Relaxed surfaces of ScGeS3 (R-3)

Miller indices refer to the conventional cell with roughly a = 6.2 Å, c = 20.0 Å. A slab's termination, or an adsorbate's site, needn't be the most stable one. Unless it was free, the lattice is the bulk crystal's, which may come from another functional.

A (0001) slab (4 Ge, 12 S and 4 Sc atoms), relaxed in r2SCAN:
20
Lattice="6.3303 0 0 -3.1651 5.4822 0 0 0 24.6601" pbc="T T F"
S 2.184 0.003 7.447
S 5.236 1.89 7.447
S 2.076 3.589 7.447
Ge 0 0 7.913
Sc 0 3.655 9.05
Sc 3.165 1.827 9.062
Ge 0 0 10.232
S 1.092 1.899 10.672
S -2.066 3.587 10.672
S 0.975 5.478 10.672
S 2.066 0.067 13.988
S 5.239 1.756 13.988
S 2.19 3.659 13.988
Ge 0 3.655 14.428
Sc 0 0 15.61
Sc 3.165 1.827 15.598
Ge 0 3.655 16.747
S 4.254 0.066 17.213
S 1.095 1.765 17.213
S 4.146 3.652 17.213
